Relaxed crystal structures

ScIn3 (Pm-3m), relaxed in PBE:
{"group": "Pm-3m", "cell": {"a": 4.537}, "sites": [["Sc", "1a", 0, 0, 0], ["In", "3c", 0, 0.5, 0.5]]}

Y3Al (Pm-3m), relaxed in PBE:
{"group": "Pm-3m", "cell": {"a": 4.781}, "sites": [["Al", "1a", 0, 0, 0], ["Y", "3c", 0, 0.5, 0.5]]}

Y3In (Pm-3m), no spin, relaxed in PBE:
{"group": "Pm-3m", "cell": {"a": 4.866}, "sites": [["In", "1a", 0, 0, 0], ["Y", "3c", 0, 0.5, 0.5]]}

MgPd3 (Pm-3m), relaxed in PBE:
{"group": "Pm-3m", "cell": {"a": 3.969}, "sites": [["Mg", "1a", 0, 0, 0], ["Pd", "3c", 0, 0.5, 0.5]]}

LiPd3 (Pm-3m), relaxed in PBE:
{"group": "Pm-3m", "cell": {"a": 3.882}, "sites": [["Li", "1a", 0, 0, 0], ["Pd", "3c", 0, 0.5, 0.5]]}

Sc3Mg (Pm-3m), relaxed in PBE:
{"group": "Pm-3m", "cell": {"a": 4.588}, "sites": [["Mg", "1a", 0, 0, 0], ["Sc", "3c", 0, 0.5, 0.5]]}

Pd3Cu (Pm-3m), relaxed in PBE:
{"group": "Pm-3m", "cell": {"a": 3.875}, "sites": [["Cu", "1a", 0, 0, 0], ["Pd", "3c", 0, 0.5, 0.5]]}

Sc3Ga (Pm-3m), relaxed in PBE:
{"group": "Pm-3m", "cell": {"a": 4.391}, "sites": [["Ga", "1a", 0, 0, 0], ["Sc", "3c", 0, 0.5, 0.5]]}

Y3In (Pm-3m), relaxed in PBE:
{"group": "Pm-3m", "cell": {"a": 4.867}, "sites": [["In", "1a", 0, 0, 0], ["Y", "3c", 0, 0.5, 0.5]]}

NaPd3 (Pm-3m), relaxed in PBE:
{"group": "Pm-3m", "cell": {"a": 4.015}, "sites": [["Na", "1a", 0, 0, 0], ["Pd", "3c", 0, 0.5, 0.5]]}
